Relaxed structures from a DFT study of the C11b MoSi2(110) / 2.8 N atoms per nm² / C11b MoSi2(110) junction

They can include metastable forms and reference structures, such as a clean host or a free molecule. Learned potentials proposed many of the starting structures, and made any amorphous part.

The stack (40 Mo, 2 N and 80 Si atoms), relaxed in r2SCAN under constraints:
122
Lattice="9.0348 0 0 4.4961 7.8366 0 0 0 34" pbc="T T F"
Si 1.114 0.645 6.5
Si 5.632 0.645 6.5
Mo 3.383 1.959 6.5
Mo 7.9 1.959 6.5
Si 5.651 3.273 6.5
Si 10.169 3.273 6.5
Si 3.362 4.564 6.5
Si 7.88 4.564 6.5
Mo 5.631 5.877 6.5
Mo 10.148 5.877 6.5
Si 7.899 7.191 6.5
Si 12.417 7.191 6.5
Mo 0 0 8.764
Mo 4.517 0 8.764
Si 2.268 1.314 8.764
Si 6.786 1.314 8.764
Si 4.497 2.604 8.764
Si 9.014 2.604 8.764
Mo 2.248 3.918 8.764
Mo 6.765 3.918 8.764
Si 4.517 5.232 8.764
Si 9.034 5.232 8.764
Si 6.745 6.523 8.764
Si 11.262 6.523 8.764
Si 1.116 0.647 11.039
Si 5.627 0.644 11.021
Mo 3.381 1.958 11.022
Mo 7.901 1.96 11.005
Si 5.645 3.274 11.033
Si 10.175 3.275 11.025
Si 3.371 4.567 11.038
Si 7.881 4.569 11.03
Mo 5.629 5.881 11.02
Mo 10.15 5.877 11.019
Si 7.89 7.188 11.036
Si 12.417 7.191 11.034
Si 6.752 1.303 13.235
Si 9.052 2.62 13.24
Si 2.265 1.301 13.335
Si 4.49 2.604 13.3
Mo 2.266 3.916 13.294
Mo 6.749 3.942 13.274
Si 4.522 5.242 13.323
Si 9.034 5.23 13.293
Si 6.735 6.528 13.322
Si 11.264 6.518 13.295
Mo 4.502 7.834 13.29
Mo 9.002 7.83 13.282
Mo 7.855 2.082 15.317
Si 5.642 0.638 15.523
Si 5.598 3.272 15.548
Si 7.923 4.61 15.521
Mo 10.147 5.825 15.532
Mo 3.4 1.925 15.601
Si 10.181 3.228 15.552
Si 3.375 4.578 15.603
Mo 5.66 5.844 15.623
Si 7.924 7.173 15.594
Si 12.366 7.246 15.563
Si 1.083 0.64 15.701
N 7.905 2.189 17.306
N 12.144 7.487 17.324
Mo 6.835 3.888 17.844
Si 9.095 5.079 17.843
Si 2.468 1.128 17.922
Si 4.629 2.49 17.884
Mo 2.331 3.768 17.939
Si 4.647 5.069 17.948
Si 6.969 6.392 17.908
Mo 9.135 7.747 17.914
Si 11.228 6.184 17.963
Si 6.876 1.044 18.076
Si 9.363 2.288 18.198
Mo 4.912 7.581 18.209
Si 5.827 3.115 20.207
Si 3.547 4.397 20.236
Si 8.057 4.401 20.206
Mo 10.326 5.725 20.239
Si 8.086 7.041 20.226
Si 1.344 0.512 20.331
Si 5.795 0.502 20.264
Mo 3.576 1.821 20.26
Mo 8.071 1.798 20.336
Si 10.347 3.145 20.318
Mo 5.831 5.686 20.263
Si 12.609 7.005 20.31
Si 2.462 1.161 22.535
Si 6.957 1.153 22.543
Si 4.685 2.456 22.511
Si 9.198 2.454 22.548
Mo 2.431 3.77 22.536
Mo 6.947 3.762 22.528
Si 4.702 5.072 22.518
Si 9.204 5.077 22.525
Si 6.93 6.367 22.514
Si 11.442 6.364 22.524
Mo 4.682 7.679 22.542
Mo 9.192 7.676 22.531
Si 1.297 0.49 24.792
Si 5.815 0.49 24.792
Mo 3.566 1.804 24.792
Mo 8.083 1.804 24.792
Si 5.834 3.117 24.792
Si 10.352 3.117 24.792
Si 3.545 4.408 24.792
Si 8.063 4.408 24.792
Mo 5.814 5.722 24.792
Mo 10.331 5.722 24.792
Si 8.082 7.036 24.792
Si 12.6 7.036 24.792
Si 2.452 1.158 27.056
Si 6.969 1.158 27.056
Si 4.68 2.449 27.056
Si 9.197 2.449 27.056
Mo 2.431 3.763 27.056
Mo 6.949 3.763 27.056
Si 4.7 5.077 27.056
Si 9.217 5.077 27.056
Si 6.928 6.367 27.056
Si 11.446 6.367 27.056
Mo 4.679 7.681 27.056
Mo 9.197 7.681 27.056

The stack (39 Mo, 2 N and 78 Si atoms), relaxed in r2SCAN under constraints:
119
Lattice="9.0348 0 0 4.4961 7.8366 0 0 0 34" pbc="T T F"
Si 1.114 0.645 6.5
Si 5.632 0.645 6.5
Mo 3.383 1.959 6.5
Mo 7.9 1.959 6.5
Si 5.651 3.273 6.5
Si 10.169 3.273 6.5
Si 3.362 4.564 6.5
Si 7.88 4.564 6.5
Mo 5.631 5.877 6.5
Mo 10.148 5.877 6.5
Si 7.899 7.191 6.5
Si 12.417 7.191 6.5
Mo 0 0 8.764
Mo 4.517 0 8.764
Si 2.268 1.314 8.764
Si 6.786 1.314 8.764
Si 4.497 2.604 8.764
Si 9.014 2.604 8.764
Mo 2.248 3.918 8.764
Mo 6.765 3.918 8.764
Si 4.517 5.232 8.764
Si 9.034 5.232 8.764
Si 6.745 6.523 8.764
Si 11.262 6.523 8.764
Si 1.132 0.641 11.034
Si 5.636 0.642 11.029
Mo 3.377 1.968 11.012
Mo 7.887 1.965 11.007
Si 10.175 3.269 11.014
Si 3.373 4.562 11.032
Si 7.88 4.572 11.03
Mo 5.636 5.858 11.008
Mo 10.15 5.87 10.999
Si 12.413 7.195 11.04
Si 5.641 3.261 11.057
Si 7.893 7.196 11.061
Mo 4.506 0.003 13.221
Si 9.038 2.654 13.168
Mo 4.519 7.813 13.178
Mo 6.76 3.941 13.278
Mo 11.255 3.926 13.282
Si 4.502 5.233 13.303
Si 9.012 5.256 13.285
Si 11.234 6.514 13.284
Si 2.234 1.296 13.379
Si 6.732 1.348 13.401
Si 4.503 2.566 13.352
Si 6.728 6.589 13.356
N 7.801 0.861 14.746
Si 5.627 3.257 15.546
Si 10.191 3.322 15.51
Mo 10.135 5.841 15.536
Mo 3.369 2.053 15.58
Si 3.363 4.582 15.564
Si 7.835 4.794 15.561
Mo 5.595 5.865 15.553
Si 12.418 7.139 15.601
Si 7.966 7.312 15.568
Si 8.487 1.775 16.085
N 6.912 2.441 16.516
Mo 11.229 4.015 17.825
Si 4.409 5.32 17.844
Si 8.947 5.27 17.825
Si 6.656 6.656 17.776
Si 11.139 6.668 17.76
Mo 8.933 0.026 17.879
Mo 4.402 0.1 17.898
Si 2.117 1.409 17.883
Si 6.7 1.374 17.938
Si 4.385 2.676 17.875
Mo 6.637 4.113 17.892
Si 10.022 3.371 20.015
Si 0.979 0.775 20.079
Si 5.506 0.757 20.136
Mo 3.26 2.059 20.13
Si 5.536 3.375 20.098
Si 7.792 4.644 20.068
Si 3.241 4.667 20.081
Mo 5.514 5.977 20.134
Mo 10.034 5.983 20.117
Si 7.771 7.285 20.066
Si 12.297 7.286 20.076
Mo 7.759 2.047 20.168
Si 2.142 1.414 22.347
Si 6.672 1.417 22.348
Si 4.397 5.334 22.347
Si 8.913 5.333 22.34
Mo 4.397 0.102 22.386
Mo 8.922 0.099 22.385
Si 4.385 2.715 22.362
Si 8.912 2.715 22.359
Mo 6.651 4.027 22.385
Mo 11.165 4.022 22.375
Si 6.637 6.629 22.354
Si 11.152 6.629 22.352
Si 1 0.75 24.626
Si 5.517 0.75 24.626
Mo 3.268 2.064 24.626
Mo 7.786 2.064 24.626
Si 5.537 3.377 24.626
Si 10.054 3.377 24.626
Si 3.248 4.668 24.626
Si 7.765 4.668 24.626
Mo 5.517 5.982 24.626
Mo 10.034 5.982 24.626
Si 7.785 7.296 24.626
Si 12.302 7.296 24.626
Mo 4.403 0.105 26.89
Mo 8.921 0.105 26.89
Si 2.154 1.418 26.89
Si 6.672 1.418 26.89
Si 4.383 2.709 26.89
Si 8.9 2.709 26.89
Mo 6.651 4.023 26.89
Mo 11.169 4.023 26.89
Si 4.402 5.337 26.89
Si 8.92 5.337 26.89
Si 6.631 6.627 26.89
Si 11.148 6.627 26.89

The stack (39 Mo, 2 N and 78 Si atoms), relaxed in r2SCAN under constraints:
119
Lattice="9.0348 0 0 4.4961 7.8366 0 0 0 34" pbc="T T F"
Si 1.114 0.645 6.5
Si 5.632 0.645 6.5
Mo 3.383 1.959 6.5
Mo 7.9 1.959 6.5
Si 5.651 3.273 6.5
Si 10.169 3.273 6.5
Si 3.362 4.564 6.5
Si 7.88 4.564 6.5
Mo 5.631 5.877 6.5
Mo 10.148 5.877 6.5
Si 7.899 7.191 6.5
Si 12.417 7.191 6.5
Mo 0 0 8.764
Mo 4.517 0 8.764
Si 2.268 1.314 8.764
Si 6.786 1.314 8.764
Si 4.497 2.604 8.764
Si 9.014 2.604 8.764
Mo 2.248 3.918 8.764
Mo 6.765 3.918 8.764
Si 4.517 5.232 8.764
Si 9.034 5.232 8.764
Si 6.745 6.523 8.764
Si 11.262 6.523 8.764
Si 5.637 0.649 11.044
Si 1.122 0.652 11.043
Mo 3.385 1.955 11.006
Mo 7.901 1.963 11.021
Si 5.646 3.269 11.024
Si 10.159 3.265 11.033
Si 3.362 4.563 11.041
Si 7.887 4.567 11.037
Mo 5.636 5.878 11.005
Mo 10.147 5.882 11.007
Si 7.898 7.193 11.037
Si 12.412 7.191 11.034
Mo 2.271 3.923 13.225
Mo 4.511 0.011 13.273
Si 2.246 1.342 13.337
Si 6.79 1.325 13.322
Si 4.494 2.605 13.284
Mo 6.765 3.932 13.267
Si 4.5 5.236 13.273
Si 9.07 5.204 13.292
Si 6.742 6.549 13.288
Si 11.266 6.517 13.307
Mo 4.494 7.829 13.262
Si 9.049 2.604 13.363
Si 7.81 4.692 15.401
Mo 3.425 1.908 15.537
Mo 7.858 1.966 15.548
Si 5.615 3.267 15.529
Si 3.316 4.46 15.503
Mo 5.598 5.858 15.512
Mo 10.125 5.913 15.488
Si 12.385 7.269 15.523
Si 5.641 0.648 15.585
Si 1.08 0.731 15.575
Si 7.907 7.18 15.598
N 8.763 3.853 16.597
N 11.365 4.857 17.011
Si 10.234 3.569 17.488
Mo 4.526 0.022 17.822
Si 6.86 1.297 17.839
Si 2.212 1.369 17.789
Si 4.533 2.511 17.832
Mo 6.707 3.874 17.787
Si 4.653 5.279 17.813
Si 6.819 6.492 17.815
Mo 4.472 7.725 17.807
Si 11.186 6.489 17.869
Si 10.161 3.251 19.894
Si 1.115 0.66 20.008
Si 5.673 3.231 20.037
Si 7.927 4.506 19.983
Si 7.921 7.12 20.027
Si 5.656 0.606 20.059
Mo 3.405 1.914 20.095
Mo 7.903 1.909 20.115
Si 3.346 4.497 20.098
Mo 5.622 5.836 20.086
Mo 10.17 5.848 20.14
Si 12.42 7.146 20.068
Si 2.266 1.272 22.294
Si 6.803 1.277 22.294
Si 4.519 2.567 22.322
Si 9.037 2.576 22.297
Mo 6.777 3.886 22.341
Si 4.52 5.191 22.314
Si 9.029 5.18 22.315
Si 6.762 6.488 22.297
Si 11.278 6.48 22.306
Mo 4.513 7.797 22.349
Mo 9.022 7.8 22.34
Mo 2.263 3.872 22.353
Si 1.125 0.607 24.582
Si 5.642 0.607 24.582
Mo 3.393 1.92 24.582
Mo 7.911 1.92 24.582
Si 5.662 3.234 24.582
Si 10.179 3.234 24.582
Si 3.373 4.525 24.582
Si 7.89 4.525 24.582
Mo 5.641 5.839 24.582
Mo 10.159 5.839 24.582
Si 7.91 7.153 24.582
Si 12.427 7.153 24.582
Si 2.279 1.275 26.846
Si 6.796 1.275 26.846
Si 4.508 2.566 26.846
Si 9.025 2.566 26.846
Mo 2.259 3.88 26.846
Mo 6.776 3.88 26.846
Si 4.527 5.193 26.846
Si 9.044 5.193 26.846
Si 6.756 6.484 26.846
Si 11.273 6.484 26.846
Mo 4.507 7.798 26.846
Mo 9.024 7.798 26.846

The stack (40 Mo, 2 N and 80 Si atoms), relaxed in r2SCAN under constraints:
122
Lattice="9.0348 0 0 4.4961 7.8366 0 0 0 34" pbc="T T F"
Si 1.114 0.645 6.5
Si 5.632 0.645 6.5
Mo 3.383 1.959 6.5
Mo 7.9 1.959 6.5
Si 5.651 3.273 6.5
Si 10.169 3.273 6.5
Si 3.362 4.564 6.5
Si 7.88 4.564 6.5
Mo 5.631 5.877 6.5
Mo 10.148 5.877 6.5
Si 7.899 7.191 6.5
Si 12.417 7.191 6.5
Mo 0 0 8.764
Mo 4.517 0 8.764
Si 2.268 1.314 8.764
Si 6.786 1.314 8.764
Si 4.497 2.604 8.764
Si 9.014 2.604 8.764
Mo 2.248 3.918 8.764
Mo 6.765 3.918 8.764
Si 4.517 5.232 8.764
Si 9.034 5.232 8.764
Si 6.745 6.523 8.764
Si 11.262 6.523 8.764
Si 5.637 0.645 11.033
Si 1.095 0.655 11.026
Mo 3.385 1.953 11.048
Mo 7.892 1.977 11.013
Si 5.663 3.279 11.035
Si 10.163 3.267 11.018
Si 3.364 4.562 11.014
Si 7.893 4.559 11.023
Mo 5.654 5.879 11.044
Mo 10.143 5.86 11.019
Si 7.918 7.199 11.027
Si 12.395 7.166 10.993
Si 6.92 6.487 13.236
Mo 13.333 7.83 13.189
Si 6.787 1.325 13.326
Si 2.461 1.387 13.321
Si 4.581 2.615 13.329
Si 9.025 2.585 13.294
Mo 2.265 3.877 13.294
Mo 6.805 3.925 13.344
Si 4.527 5.211 13.268
Si 9.097 5.212 13.32
Si 11.256 6.503 13.286
Mo 9.105 7.827 13.331
N 1.566 0.073 14.083
Mo 5.677 6.093 15.368
Si 3.375 4.584 15.502
Si 5.744 0.637 15.624
Mo 8.002 1.959 15.622
Si 5.724 3.215 15.573
Si 10.267 3.263 15.616
Si 8.031 4.561 15.611
Mo 10.241 5.866 15.609
Si 12.463 7.196 15.611
Si 1.273 0.767 15.748
Mo 3.553 1.992 15.682
Si 8.093 7.168 15.696
N 5.612 4.561 16.697
Si 2.439 1.274 17.944
Si 6.943 1.264 17.9
Si 9.184 2.567 17.914
Mo 2.422 3.879 17.902
Si 9.189 5.176 17.918
Si 6.942 6.498 17.94
Si 11.402 6.478 17.89
Mo 4.657 7.77 17.876
Mo 9.177 7.778 17.926
Si 4.647 2.476 17.999
Mo 7.045 3.838 18.012
Si 4.58 5.194 17.966
Si 1.271 0.579 20.185
Si 5.806 0.582 20.195
Mo 3.536 1.886 20.206
Mo 8.069 1.883 20.187
Si 5.815 3.213 20.199
Si 10.336 3.214 20.187
Si 3.523 4.487 20.206
Si 8.069 4.508 20.198
Mo 5.787 5.81 20.165
Mo 10.328 5.822 20.189
Si 8.069 7.12 20.2
Si 12.582 7.13 20.182
Si 2.428 1.245 22.463
Si 6.953 1.249 22.453
Si 4.665 2.539 22.464
Si 9.18 2.54 22.451
Mo 2.413 3.852 22.455
Mo 6.933 3.858 22.452
Si 4.684 5.169 22.455
Si 9.203 5.168 22.457
Si 6.91 6.457 22.458
Si 11.431 6.46 22.454
Mo 4.661 7.768 22.453
Mo 9.178 7.772 22.453
Si 1.28 0.58 24.717
Si 5.797 0.58 24.717
Mo 3.548 1.894 24.717
Mo 8.066 1.894 24.717
Si 5.817 3.208 24.717
Si 10.334 3.208 24.717
Si 3.528 4.499 24.717
Si 8.045 4.499 24.717
Mo 5.796 5.812 24.717
Mo 10.314 5.812 24.717
Si 8.065 7.126 24.717
Si 12.582 7.126 24.717
Si 2.434 1.249 26.981
Si 6.951 1.249 26.981
Si 4.662 2.539 26.981
Si 9.18 2.539 26.981
Mo 2.413 3.853 26.981
Mo 6.931 3.853 26.981
Si 4.682 5.167 26.981
Si 9.199 5.167 26.981
Si 6.91 6.458 26.981
Si 11.428 6.458 26.981
Mo 4.662 7.772 26.981
Mo 9.179 7.772 26.981

The stack (39 Mo, 2 N and 78 Si atoms), relaxed in r2SCAN under constraints:
119
Lattice="9.0348 0 0 4.4961 7.8366 0 0 0 34" pbc="T T F"
Si 1.114 0.645 6.5
Si 5.632 0.645 6.5
Mo 3.383 1.959 6.5
Mo 7.9 1.959 6.5
Si 5.651 3.273 6.5
Si 10.169 3.273 6.5
Si 3.362 4.564 6.5
Si 7.88 4.564 6.5
Mo 5.631 5.877 6.5
Mo 10.148 5.877 6.5
Si 7.899 7.191 6.5
Si 12.417 7.191 6.5
Mo 0 0 8.764
Mo 4.517 0 8.764
Si 2.268 1.314 8.764
Si 6.786 1.314 8.764
Si 4.497 2.604 8.764
Si 9.014 2.604 8.764
Mo 2.248 3.918 8.764
Mo 6.765 3.918 8.764
Si 4.517 5.232 8.764
Si 9.034 5.232 8.764
Si 6.745 6.523 8.764
Si 11.262 6.523 8.764
Si 1.123 0.649 11.02
Mo 7.909 1.943 10.987
Mo 3.385 1.958 11.016
Si 5.635 3.261 11.032
Si 10.168 3.278 11.016
Si 3.364 4.561 11.044
Si 7.9 4.58 11.026
Mo 5.621 5.898 11.026
Mo 10.146 5.881 11.017
Si 12.405 7.185 11.023
Si 5.632 0.649 11.053
Si 7.907 7.194 11.06
Si 8.993 2.597 13.171
Mo 6.77 3.916 13.156
Mo 4.562 0.023 13.334
Si 2.27 1.312 13.281
Si 6.818 1.329 13.31
Mo 11.249 3.889 13.283
Si 4.531 5.193 13.305
Si 6.784 6.481 13.324
Si 11.263 6.504 13.289
Mo 4.496 7.828 13.292
Si 4.53 2.624 13.387
Si 8.984 5.197 13.431
Si 1.228 0.505 15.442
Mo 3.285 1.942 15.529
Si 7.089 2.992 15.455
Si 3.453 4.511 15.498
Mo 5.646 5.797 15.543
Mo 10.225 5.897 15.514
Si 7.934 7.025 15.523
Si 12.433 7.076 15.509
Si 5.698 0.944 15.577
Si 10.205 3.387 15.551
N 8.727 2.536 16.105
N 6.587 4.061 16.751
Si 8.817 1.367 17.554
Mo 2.214 0.023 17.704
Si 4.599 1.36 17.705
Si 2.26 2.687 17.75
Mo 4.52 3.97 17.741
Si 11.279 5.188 17.725
Si 4.465 6.579 17.734
Si 8.995 6.562 17.686
Mo 11.252 7.761 17.717
Mo 9.017 3.976 17.756
Si 6.652 5.343 17.906
Si 3.358 0.648 19.933
Si 7.844 0.67 19.907
Mo 10.139 1.953 19.946
Si 7.864 3.238 19.875
Si 3.374 3.273 19.949
Mo 5.595 1.936 20.01
Si 5.605 4.522 19.973
Si 10.115 4.548 19.959
Mo 7.862 5.888 19.968
Mo 12.386 5.867 19.985
Si 5.591 7.22 19.962
Si 10.136 7.184 19.957
Si 4.5 1.309 22.191
Si 9.012 1.308 22.196
Si 2.211 2.594 22.198
Si 6.739 2.603 22.207
Mo 4.479 3.916 22.238
Mo 8.994 3.911 22.218
Si 6.749 5.224 22.201
Si 11.264 5.225 22.214
Si 4.463 6.52 22.215
Si 8.985 6.521 22.225
Mo 6.727 7.829 22.23
Mo 11.251 7.829 22.231
Si 3.348 0.64 24.477
Si 7.865 0.64 24.477
Mo 5.616 1.954 24.477
Mo 10.134 1.954 24.477
Si 3.367 3.267 24.477
Si 7.885 3.267 24.477
Si 5.596 4.558 24.477
Si 10.113 4.558 24.477
Mo 7.864 5.872 24.477
Mo 12.382 5.872 24.477
Si 5.615 7.186 24.477
Si 10.133 7.186 24.477
Si 4.502 1.308 26.741
Si 9.019 1.308 26.741
Si 2.213 2.599 26.741
Si 6.73 2.599 26.741
Mo 4.482 3.913 26.741
Mo 8.999 3.913 26.741
Si 6.75 5.226 26.741
Si 11.267 5.226 26.741
Si 4.461 6.517 26.741
Si 8.979 6.517 26.741
Mo 6.73 7.831 26.741
Mo 11.247 7.831 26.741

One of the parted halves (20 Mo, 1 N and 40 Si atoms), relaxed in r2SCAN with the first 24 atoms held:
61
Lattice="9.0348 0 0 4.4961 7.8366 0 0 0 34" pbc="T T F"
Si 1.114 0.645 6.5
Si 5.632 0.645 6.5
Mo 3.383 1.959 6.5
Mo 7.9 1.959 6.5
Si 5.651 3.273 6.5
Si 10.169 3.273 6.5
Si 3.362 4.564 6.5
Si 7.88 4.564 6.5
Mo 5.631 5.877 6.5
Mo 10.148 5.877 6.5
Si 7.899 7.191 6.5
Si 12.417 7.191 6.5
Mo 0 0 8.764
Mo 4.517 0 8.764
Si 2.268 1.314 8.764
Si 6.786 1.314 8.764
Si 4.497 2.604 8.764
Si 9.014 2.604 8.764
Mo 2.248 3.918 8.764
Mo 6.765 3.918 8.764
Si 4.517 5.232 8.764
Si 9.034 5.232 8.764
Si 6.745 6.523 8.764
Si 11.262 6.523 8.764
Si 1.122 0.649 11.029
Si 5.637 0.65 11.026
Mo 3.383 1.964 11.018
Mo 7.9 1.962 11.016
Si 5.646 3.27 11.035
Si 10.165 3.271 11.031
Si 3.367 4.567 11.035
Si 7.883 4.565 11.03
Mo 5.63 5.873 11.018
Mo 10.148 5.874 11.016
Si 7.891 7.187 11.029
Si 12.411 7.186 11.026
Mo 4.51 0.002 13.253
Si 2.269 1.317 13.308
Si 6.795 1.304 13.298
Si 4.5 2.596 13.314
Si 9.024 2.605 13.307
Mo 6.761 3.908 13.284
Mo 11.286 3.928 13.285
Si 4.513 5.239 13.314
Si 9.024 5.231 13.306
Si 6.744 6.519 13.309
Si 11.252 6.532 13.298
Mo 4.502 7.834 13.253
Mo 7.949 1.933 15.444
Mo 10.098 5.902 15.444
Si 1.151 0.607 15.516
Si 5.632 0.614 15.543
Mo 3.409 1.972 15.465
Mo 5.602 5.864 15.465
Si 7.862 7.229 15.517
Si 12.415 7.222 15.544
Si 5.833 3.133 15.581
Si 10.153 3.3 15.592
Si 7.894 4.535 15.592
Si 3.18 4.704 15.58
N 4.506 3.918 16.369

One of the parted halves (20 Mo, 1 N and 40 Si atoms), relaxed in r2SCAN with the first 24 atoms held:
61
Lattice="9.0348 0 0 4.4961 7.8366 0 0 0 34" pbc="T T F"
Si 0.99 0.46 24.706
Si 5.508 0.46 24.706
Mo 3.259 1.774 24.706
Mo 7.776 1.774 24.706
Si 5.527 3.088 24.706
Si 10.045 3.088 24.706
Si 3.238 4.378 24.706
Si 7.756 4.378 24.706
Mo 5.507 5.692 24.706
Mo 10.024 5.692 24.706
Si 7.775 7.006 24.706
Si 12.293 7.006 24.706
Si 2.145 1.129 26.97
Si 6.662 1.129 26.97
Si 4.373 2.419 26.97
Si 8.891 2.419 26.97
Mo 6.642 3.733 26.97
Mo 11.159 3.733 26.97
Si 4.393 5.047 26.97
Si 8.91 5.047 26.97
Si 6.621 6.338 26.97
Si 11.139 6.338 26.97
Mo 8.89 7.651 26.97
Mo 13.407 7.651 26.97
N 8.902 3.733 17.1
Si 2.171 1.112 17.927
Si 6.679 1.101 17.877
Si 8.921 2.191 17.889
Si 8.881 5.274 17.889
Si 6.596 6.353 17.926
Si 11.123 6.364 17.878
Si 4.359 2.47 17.954
Mo 11.134 3.715 18.005
Mo 6.668 3.75 18.004
Si 4.408 4.995 17.954
Mo 4.37 7.595 18.026
Mo 8.893 7.706 18.026
Si 0.994 0.446 20.172
Si 5.514 0.468 20.163
Mo 3.261 1.781 20.217
Mo 7.788 1.772 20.185
Si 5.532 3.087 20.161
Si 10.05 3.08 20.156
Si 3.235 4.379 20.161
Si 7.751 4.385 20.156
Mo 5.506 5.685 20.217
Mo 10.014 5.694 20.185
Si 7.773 7.019 20.172
Si 12.288 6.998 20.163
Si 2.138 1.126 22.444
Si 6.659 1.127 22.439
Si 4.381 2.424 22.441
Si 8.896 2.422 22.435
Si 4.385 5.042 22.441
Si 8.905 5.044 22.435
Si 6.628 6.34 22.444
Si 11.142 6.339 22.439
Mo 6.646 3.731 22.451
Mo 11.155 3.735 22.451
Mo 8.893 7.65 22.454
Mo 13.404 7.653 22.454

One of the parted halves (20 Mo, 2 N and 40 Si atoms), relaxed in r2SCAN with the first 24 atoms held:
62
Lattice="9.0348 0 0 4.4961 7.8366 0 0 0 34" pbc="T T F"
Si 0.99 0.46 24.706
Si 5.508 0.46 24.706
Mo 3.259 1.774 24.706
Mo 7.776 1.774 24.706
Si 5.527 3.088 24.706
Si 10.045 3.088 24.706
Si 3.238 4.378 24.706
Si 7.756 4.378 24.706
Mo 5.507 5.692 24.706
Mo 10.024 5.692 24.706
Si 7.775 7.006 24.706
Si 12.293 7.006 24.706
Si 2.145 1.129 26.97
Si 6.662 1.129 26.97
Si 4.373 2.419 26.97
Si 8.891 2.419 26.97
Mo 6.642 3.733 26.97
Mo 11.159 3.733 26.97
Si 4.393 5.047 26.97
Si 8.91 5.047 26.97
Si 6.621 6.338 26.97
Si 11.139 6.338 26.97
Mo 8.89 7.651 26.97
Mo 13.407 7.651 26.97
N 4.312 3.729 17.08
N 7.803 5.75 17.08
Si 2.162 1.161 17.869
Si 4.466 2.23 17.941
Si 9.028 4.873 17.941
Si 4.304 5.259 17.887
Si 11.102 6.34 17.869
Si 6.482 6.52 17.888
Si 6.656 1.127 17.96
Si 8.896 2.424 17.96
Mo 2.175 3.747 18.014
Mo 6.666 3.692 18.015
Mo 8.853 7.614 18.013
Mo 13.379 7.7 18.024
Si 0.987 0.474 20.167
Si 5.512 0.451 20.177
Mo 3.268 1.775 20.196
Mo 7.775 1.776 20.228
Si 5.532 3.078 20.151
Si 10.051 3.079 20.177
Si 3.237 4.389 20.171
Si 7.763 4.37 20.152
Mo 5.505 5.695 20.159
Mo 10.019 5.685 20.196
Si 7.768 7.013 20.171
Si 12.283 7.017 20.166
Si 2.141 1.125 22.445
Si 6.657 1.126 22.446
Si 4.38 2.422 22.437
Si 8.895 2.423 22.446
Mo 6.638 3.739 22.449
Mo 11.162 3.735 22.45
Si 4.393 5.046 22.436
Si 8.904 5.042 22.437
Si 6.622 6.337 22.436
Si 11.144 6.339 22.445
Mo 8.887 7.649 22.45
Mo 13.411 7.645 22.453

One of the parted halves (20 Mo, 1 N and 40 Si atoms), relaxed in r2SCAN with the first 24 atoms held:
61
Lattice="9.0348 0 0 4.4961 7.8366 0 0 0 34" pbc="T T F"
Si 1.114 0.645 6.5
Si 5.632 0.645 6.5
Mo 3.383 1.959 6.5
Mo 7.9 1.959 6.5
Si 5.651 3.273 6.5
Si 10.169 3.273 6.5
Si 3.362 4.564 6.5
Si 7.88 4.564 6.5
Mo 5.631 5.877 6.5
Mo 10.148 5.877 6.5
Si 7.899 7.191 6.5
Si 12.417 7.191 6.5
Mo 0 0 8.764
Mo 4.517 0 8.764
Si 2.268 1.314 8.764
Si 6.786 1.314 8.764
Si 4.497 2.604 8.764
Si 9.014 2.604 8.764
Mo 2.248 3.918 8.764
Mo 6.765 3.918 8.764
Si 4.517 5.232 8.764
Si 9.034 5.232 8.764
Si 6.745 6.523 8.764
Si 11.262 6.523 8.764
Si 5.64 0.65 11.029
Si 1.12 0.651 11.026
Mo 3.383 1.963 11.016
Mo 7.901 1.964 11.018
Si 5.648 3.272 11.031
Si 10.164 3.27 11.035
Si 3.366 4.566 11.03
Si 7.885 4.567 11.035
Mo 5.631 5.875 11.016
Mo 10.148 5.873 11.018
Si 7.894 7.187 11.026
Si 12.409 7.188 11.029
Mo 9.028 0.003 13.253
Si 2.279 1.305 13.298
Si 6.787 1.318 13.309
Si 4.507 2.606 13.306
Si 9.018 2.598 13.314
Mo 2.245 3.909 13.285
Mo 6.77 3.929 13.284
Si 4.507 5.232 13.307
Si 9.031 5.241 13.314
Si 6.736 6.533 13.298
Si 11.262 6.52 13.308
Mo 9.021 7.835 13.253
Mo 3.433 1.935 15.444
Mo 5.582 5.903 15.444
Si 1.116 0.615 15.544
Si 5.669 0.608 15.517
Mo 7.929 1.974 15.465
Mo 10.122 5.865 15.465
Si 7.899 7.223 15.543
Si 12.38 7.23 15.516
Si 10.35 3.133 15.58
Si 5.637 3.302 15.592
Si 3.378 4.536 15.593
Si 7.698 4.704 15.58
N 9.024 3.918 16.369

One of the parted halves (20 Mo, 1 N and 40 Si atoms), relaxed in r2SCAN with the first 24 atoms held:
61
Lattice="9.0348 0 0 4.4961 7.8366 0 0 0 34" pbc="T T F"
Si 0.99 0.46 24.706
Si 5.508 0.46 24.706
Mo 3.259 1.774 24.706
Mo 7.776 1.774 24.706
Si 5.527 3.088 24.706
Si 10.045 3.088 24.706
Si 3.238 4.378 24.706
Si 7.756 4.378 24.706
Mo 5.507 5.692 24.706
Mo 10.024 5.692 24.706
Si 7.775 7.006 24.706
Si 12.293 7.006 24.706
Si 2.145 1.129 26.97
Si 6.662 1.129 26.97
Si 4.373 2.419 26.97
Si 8.891 2.419 26.97
Mo 6.642 3.733 26.97
Mo 11.159 3.733 26.97
Si 4.393 5.047 26.97
Si 8.91 5.047 26.97
Si 6.621 6.338 26.97
Si 11.139 6.338 26.97
Mo 8.89 7.651 26.97
Mo 13.407 7.651 26.97
N 11.147 7.651 17.1
Si 6.631 1.356 17.889
Si 4.346 2.436 17.927
Si 8.873 2.446 17.878
Si 4.418 5.031 17.927
Si 8.926 5.02 17.878
Si 11.167 6.11 17.89
Si 2.159 1.078 17.954
Mo 2.121 3.678 18.026
Mo 6.644 3.789 18.026
Si 6.606 6.389 17.954
Mo 13.381 7.634 18.005
Mo 8.915 7.669 18.005
Si 0.986 0.461 20.161
Si 5.503 0.467 20.156
Mo 3.257 1.767 20.217
Mo 7.766 1.776 20.185
Si 5.524 3.101 20.172
Si 10.039 3.08 20.164
Si 3.242 4.365 20.172
Si 7.761 4.387 20.164
Mo 5.508 5.7 20.217
Mo 10.035 5.691 20.185
Si 7.779 7.005 20.161
Si 12.298 6.999 20.156
Si 2.137 1.124 22.441
Si 6.657 1.126 22.435
Si 4.38 2.422 22.444
Si 8.894 2.421 22.439
Si 4.386 5.045 22.444
Si 8.907 5.045 22.439
Si 6.628 6.343 22.441
Si 11.144 6.34 22.435
Mo 6.644 3.732 22.454
Mo 11.156 3.735 22.454
Mo 8.894 7.649 22.452
Mo 13.403 7.654 22.452
